Relaxed structures: Cc Ga2Se3(010) on Fd-3m Si(110)

1 cell of Ga2Se3(010) on 2 of Si(110), with [100] along [1-1-2]; the film is strained by +0.2% and −1.2% in the plane and +0.2% along its normal. The learned potential PET-MAD placed the film on the substrate, for up to three pairs of terminations. DFT then relaxed up to 6 Å on each side of the interface, with the rest of the substrate held and the rest of the film rigid, and the same atoms of each slab alone.

The interface (16 Ga, 4 H, 24 Se and 48 Si atoms), relaxed in r2SCAN+rVV10:
92
Lattice="3.8403 5.431 0 -3.8403 5.431 0 0 0 60.48" pbc="T T F"
H 0.008 2.223 7.346
H -1.909 4.58 7.346
H 1.932 4.58 7.346
H 0.008 7.654 7.346
Si 0.008 1.355 8.563
Si -1.913 5.451 8.562
Si 1.927 5.451 8.562
Si 0.008 6.786 8.563
Si 0.006 2.723 10.462
Si -1.913 4.077 10.461
Si 1.927 4.077 10.461
Si 0.006 8.154 10.462
Si 0.004 1.359 12.375
Si -1.918 5.435 12.376
Si 1.922 5.435 12.376
Si 0.004 6.79 12.375
Si 0 2.716 14.289
Si -1.92 4.073 14.289
Si 1.92 4.073 14.289
Si 0 8.146 14.289
Si 0 1.358 16.209
Si -1.92 5.431 16.209
Si 1.92 5.431 16.209
Si 0 6.789 16.209
Si 0 2.716 18.129
Si -1.92 4.073 18.129
Si 1.92 4.073 18.129
Si 0 8.146 18.129
Si 0 1.358 20.05
Si -1.92 5.431 20.05
Si 1.92 5.431 20.05
Si 0 6.789 20.05
Si 0 2.716 21.97
Si -1.92 4.073 21.97
Si 1.92 4.073 21.97
Si 0 8.146 21.97
Si 0 1.358 23.89
Si -1.92 5.431 23.89
Si 1.92 5.431 23.89
Si 0 6.789 23.89
Si 0.001 2.714 25.816
Si -1.923 4.065 25.793
Si 1.915 4.083 25.821
Si -0.008 8.146 25.822
Si -0.031 1.335 27.733
Si -1.925 5.451 27.685
Si 0.019 6.77 27.748
Si 1.914 5.375 27.785
Si 0.098 2.839 29.54
Si -1.923 4.052 29.563
Si -0.113 8.282 29.561
Si 1.903 4.282 29.872
Ga -1.927 5.53 31.427
Se -0.13 1.47 31.507
Se 0.122 6.912 31.555
Se 1.88 4.427 33.381
Ga -0.022 2.862 33.5
Ga -0.017 8.402 33.474
Se -1.913 4.417 33.635
Ga 2.029 5.755 35.438
Se 0.147 1.587 35.463
Se -0.116 6.967 35.459
Se 1.783 4.232 37.343
Se -1.811 4.313 37.365
Ga 0.08 8.464 37.406
Se -0.054 1.679 39.231
Ga -1.978 5.605 39.312
Ga 1.86 5.601 39.372
Se -0.052 7.113 39.454
Ga 0.078 3.033 41.278
Se -2.057 4.235 41.34
Se 2.029 4.311 41.32
Se -0.137 1.516 43.19
Se 0.109 7.029 43.213
Ga -1.84 5.749 43.253
Se 1.866 4.394 45.078
Ga -0.06 2.886 45.219
Ga -0.058 8.321 45.159
Se -1.972 4.397 45.302
Ga 1.998 5.749 47.126
Se 0.109 1.596 47.167
Se -0.137 6.95 47.188
Se 1.783 4.227 49.031
Se -1.83 4.333 49.052
Ga 0.087 8.452 49.12
Se -0.048 1.649 50.848
Ga 1.858 5.628 51.042
Ga -1.989 5.535 51.069
Se -0.065 7.095 51.156
Ga -0.085 3.372 52.524
Se 1.997 4.277 52.98
Se -2.068 4.36 53.14

The strained slab of Cc Ga2Se3(010) alone (16 Ga and 24 Se atoms), relaxed in r2SCAN+rVV10:
40
Lattice="3.8403 5.431 0 -3.8403 5.431 0 0 0 35.84" pbc="T T F"
Se -0.158 1.663 7.046
Se 0.066 7.009 7.203
Ga -2.015 6.106 7.661
Se 1.844 4.398 9.031
Ga -0.079 2.836 9.12
Ga -0.072 8.362 9.14
Se -1.976 4.383 9.337
Se 0.08 1.635 11.138
Ga 1.997 5.754 11.067
Se -0.145 6.964 11.152
Se 1.774 4.249 12.997
Se -1.82 4.331 13.02
Ga 0.07 8.482 13.06
Se -0.064 1.696 14.885
Ga -1.988 5.623 14.967
Ga 1.851 5.618 15.026
Se -0.061 7.13 15.109
Ga 0.069 3.05 16.933
Se -2.067 4.252 16.995
Se 2.02 4.328 16.974
Se -0.147 1.534 18.844
Ga -1.85 5.766 18.907
Se 0.1 7.046 18.867
Se 1.856 4.412 20.732
Ga -0.068 8.338 20.814
Ga -0.07 2.903 20.873
Se -1.981 4.414 20.956
Se 0.1 1.613 22.821
Ga 1.989 5.766 22.78
Se -0.147 6.968 22.842
Se 1.773 4.245 24.686
Se -1.839 4.351 24.706
Ga 0.077 8.47 24.775
Se -0.057 1.667 26.502
Ga -1.999 5.552 26.723
Ga 1.849 5.645 26.696
Se -0.075 7.112 26.811
Ga -0.094 3.39 28.178
Se 1.987 4.295 28.634
Se -2.078 4.377 28.794
